Relaxed structures from a DFT study of these cases:
- Sb in place of one N atom in the top plane of the TiN(100) surface
- Sb in place of one N atom 4.3 Å below the TiN(100) surface

They can include metastable forms, forms that only their symmetry keeps from distorting, and reference structures, such as a clean host or a free molecule. Many lattices were held, and may come from another functional. Learned potentials proposed many of the starting structures, and made any amorphous part.

A slab (47 N, 1 Sb and 48 Ti atoms), relaxed in rev-vdW-DF2 with the first 32 atoms held:
96
Lattice="8.4645 0 0 0 8.4645 0 0 0 24.1" pbc="T T F"
N 0 0 5.5
Ti 2.116 0 5.5
N 4.232 0 5.5
Ti 6.348 0 5.5
Ti 0 2.116 5.5
N 2.116 2.116 5.5
Ti 4.232 2.116 5.5
N 6.348 2.116 5.5
N 0 4.232 5.5
Ti 2.116 4.232 5.5
N 4.232 4.232 5.5
Ti 6.348 4.232 5.5
Ti 0 6.348 5.5
N 2.116 6.348 5.5
Ti 4.232 6.348 5.5
N 6.348 6.348 5.5
Ti 0 0 7.616
N 2.116 0 7.616
Ti 4.232 0 7.616
N 6.348 0 7.616
N 0 2.116 7.616
Ti 2.116 2.116 7.616
N 4.232 2.116 7.616
Ti 6.348 2.116 7.616
Ti 0 4.232 7.616
N 2.116 4.232 7.616
Ti 4.232 4.232 7.616
N 6.348 4.232 7.616
N 0 6.348 7.616
Ti 2.116 6.348 7.616
N 4.232 6.348 7.616
Ti 6.348 6.348 7.616
N 0 0.001 9.733
Ti 2.115 -0.001 9.725
N 4.232 0 9.737
Ti 0 2.116 9.718
N 2.116 2.116 9.737
Ti 4.232 2.116 9.721
N 6.349 2.116 9.737
N 0 4.232 9.733
Ti 2.115 4.233 9.725
N 4.232 4.233 9.737
Ti 6.349 4.233 9.725
Ti 0 6.348 9.746
N 2.117 6.348 9.733
Ti 4.232 6.348 9.718
N 6.348 6.348 9.733
Ti 6.349 8.464 9.725
N 2.117 0.001 11.819
N 6.347 0.001 11.819
N 0 2.116 11.815
N 4.232 2.116 11.802
N 2.117 4.231 11.819
N 6.347 4.231 11.819
N 0 6.348 11.83
N 4.232 6.349 11.815
Ti 0 0.005 11.867
Ti 4.232 0.013 11.859
Ti 2.129 2.116 11.859
Ti 6.335 2.116 11.859
Ti 0 4.228 11.867
Ti 4.232 4.219 11.859
Ti 2.121 6.348 11.867
Ti 6.344 6.348 11.867
Ti 0 2.116 13.905
Ti 4.232 2.116 13.884
Ti 2.078 4.27 13.924
Ti 6.386 4.27 13.924
Ti 0 6.348 13.855
Ti 4.232 6.348 13.905
Ti 2.078 8.426 13.924
Ti 6.386 8.426 13.924
N 0 0 13.995
N 4.232 0.005 13.958
N 2.121 2.116 13.958
N 6.343 2.116 13.958
N 0 4.232 13.995
N 4.232 4.227 13.959
N 2.116 6.348 13.995
N 6.348 6.348 13.995
Ti 4.232 0.038 15.928
Ti 2.154 2.116 15.928
Ti 6.31 2.116 15.928
Ti 4.232 4.194 15.928
Ti 0 0.12 16.016
Ti -0.001 4.112 16.016
Ti 2.236 6.348 16.016
Ti 6.228 6.349 16.016
N 2.13 0.014 16.076
N 6.334 0.014 16.076
N 0 2.116 16.13
N 4.232 2.116 16.104
N 2.13 4.218 16.076
N 6.334 4.218 16.076
N 4.232 6.348 16.13
Sb 0 6.349 17.77

A slab (47 N, 1 Sb and 48 Ti atoms), relaxed in rev-vdW-DF2 with the first 32 atoms held:
96
Lattice="8.4645 0 0 0 8.4645 0 0 0 24.1" pbc="T T F"
N 0 0 5.5
Ti 2.116 0 5.5
N 4.232 0 5.5
Ti 6.348 0 5.5
Ti 0 2.116 5.5
N 2.116 2.116 5.5
Ti 4.232 2.116 5.5
N 6.348 2.116 5.5
N 0 4.232 5.5
Ti 2.116 4.232 5.5
N 4.232 4.232 5.5
Ti 6.348 4.232 5.5
Ti 0 6.348 5.5
N 2.116 6.348 5.5
Ti 4.232 6.348 5.5
N 6.348 6.348 5.5
Ti 0 0 7.616
N 2.116 0 7.616
Ti 4.232 0 7.616
N 6.348 0 7.616
N 0 2.116 7.616
Ti 2.116 2.116 7.616
N 4.232 2.116 7.616
Ti 6.348 2.116 7.616
Ti 0 4.232 7.616
N 2.116 4.232 7.616
Ti 4.232 4.232 7.616
N 6.348 4.232 7.616
N 0 6.348 7.616
Ti 2.116 6.348 7.616
N 4.232 6.348 7.616
Ti 6.348 6.348 7.616
Ti 2.114 0.004 9.734
N 4.231 0.001 9.743
Ti 6.348 0.006 9.727
N 2.115 2.116 9.733
Ti 4.238 2.113 9.719
N 6.35 2.114 9.734
Ti 8.459 2.117 9.726
N 0 4.234 9.743
Ti 2.113 4.229 9.743
N 4.235 4.23 9.73
Ti 6.352 4.227 9.719
N 2.116 6.349 9.721
N 6.348 6.35 9.733
Ti 4.236 6.352 9.743
Ti 8.461 6.351 9.734
N 0 0 9.758
N 6.349 0.005 11.825
Ti 2.097 2.094 11.846
N 4.237 2.112 11.814
N 8.46 2.116 11.825
N 2.116 4.233 11.82
N 6.353 4.227 11.814
N 4.232 6.348 11.82
Ti 2.091 6.374 11.77
Ti 6.371 6.368 11.846
Ti 6.366 2.099 11.851
Ti 4.224 4.241 11.856
Ti 0.013 4.26 11.881
N 0.004 6.356 11.853
Ti 0.02 8.445 11.914
N 2.109 8.461 11.853
Ti 4.205 8.452 11.881
Ti 2.141 4.179 13.833
Ti 4.286 6.323 13.834
Ti 0.037 2.141 13.938
Ti 4.207 2.142 13.903
Ti 6.323 4.258 13.903
Ti 6.323 8.428 13.938
N 4.226 0.017 13.983
N 8.45 0.015 14.017
Ti 2.118 0.069 14.002
N 2.12 2.143 14.009
N 6.359 2.106 13.953
N 4.253 4.211 13.953
N 8.448 4.239 13.983
N 6.322 6.345 14.009
Ti 8.396 6.347 14.002
Sb 2.27 6.194 15.684
Ti 6.401 2.064 15.918
Ti 8.426 0.04 16
Ti 4.187 0.132 15.973
N 4.314 2.074 16.033
Ti 4.354 4.111 16.044
N 6.391 4.151 16.033
Ti 8.333 4.278 15.973
N 0.022 2.175 16.145
Ti 2.093 2.198 16.097
Ti 6.267 6.372 16.097
N 6.29 8.444 16.145
N 2.092 0.254 16.216
N 8.211 6.373 16.216
N 2.66 3.791 17.338
N 4.675 5.806 17.336
Ti 3.106 5.36 18.114

A slab (47 N, 1 Sb and 48 Ti atoms), relaxed in rev-vdW-DF2 with the first 32 atoms held:
96
Lattice="8.4645 0 0 0 8.4645 0 0 0 24.1" pbc="T T F"
N 0 0 5.5
Ti 2.116 0 5.5
N 4.232 0 5.5
Ti 6.348 0 5.5
Ti 0 2.116 5.5
N 2.116 2.116 5.5
Ti 4.232 2.116 5.5
N 6.348 2.116 5.5
N 0 4.232 5.5
Ti 2.116 4.232 5.5
N 4.232 4.232 5.5
Ti 6.348 4.232 5.5
Ti 0 6.348 5.5
N 2.116 6.348 5.5
Ti 4.232 6.348 5.5
N 6.348 6.348 5.5
Ti 0 0 7.616
N 2.116 0 7.616
Ti 4.232 0 7.616
N 6.348 0 7.616
N 0 2.116 7.616
Ti 2.116 2.116 7.616
N 4.232 2.116 7.616
Ti 6.348 2.116 7.616
Ti 0 4.232 7.616
N 2.116 4.232 7.616
Ti 4.232 4.232 7.616
N 6.348 4.232 7.616
N 0 6.348 7.616
Ti 2.116 6.348 7.616
N 4.232 6.348 7.616
Ti 6.348 6.348 7.616
Ti 4.233 2.116 9.504
Ti 0 2.116 9.712
Ti 0 6.348 9.747
Ti 4.232 6.348 9.712
N 0 0 9.779
N 2.101 2.116 9.754
N 6.364 2.116 9.754
N 0 4.233 9.779
Ti 2.109 4.239 9.753
N 4.232 4.248 9.754
Ti 6.355 4.239 9.752
N 2.116 6.348 9.779
N 6.349 6.348 9.779
N 4.232 8.449 9.754
Ti 2.109 8.458 9.753
Ti 6.355 8.458 9.752
N 0 2.116 11.85
Sb 4.232 2.116 11.904
N 2.099 4.249 11.907
N 6.365 4.25 11.908
Ti 0 4.257 11.944
N 0 6.349 11.882
Ti 2.092 6.349 11.944
N 4.232 6.348 11.851
Ti 6.373 6.348 11.944
Ti 0 8.44 11.944
N 2.099 8.448 11.907
N 6.365 8.448 11.908
Ti 1.859 2.117 12.014
Ti 6.604 2.116 12.014
Ti 4.233 4.489 12.014
Ti 4.233 8.208 12.013
Ti 2.122 0.006 14.039
Ti 6.343 0.006 14.039
Ti 2.122 4.227 14.039
Ti 6.342 4.227 14.039
Ti 0 6.348 14.014
Ti 0 2.116 14.076
N 2.098 2.116 14.127
N 6.366 2.116 14.127
N 0 4.238 14.077
N 4.232 4.25 14.127
N 2.11 6.348 14.077
Ti 4.232 6.348 14.076
N 6.354 6.349 14.077
N 4.232 8.447 14.127
N 0 8.459 14.077
Ti 4.232 2.116 14.344
Ti 2.097 2.116 16.124
Ti 6.368 2.116 16.124
Ti 0 4.257 16.059
Ti 4.232 4.252 16.124
Ti 2.092 6.349 16.059
Ti 6.372 6.349 16.059
Ti 0 8.44 16.059
Ti 4.232 8.445 16.124
N 0 2.116 16.25
N 2.104 4.244 16.245
N 6.36 4.244 16.245
N 0 6.348 16.221
N 4.232 6.349 16.25
N 2.104 8.453 16.245
N 6.36 8.453 16.245
N 4.232 2.116 16.427
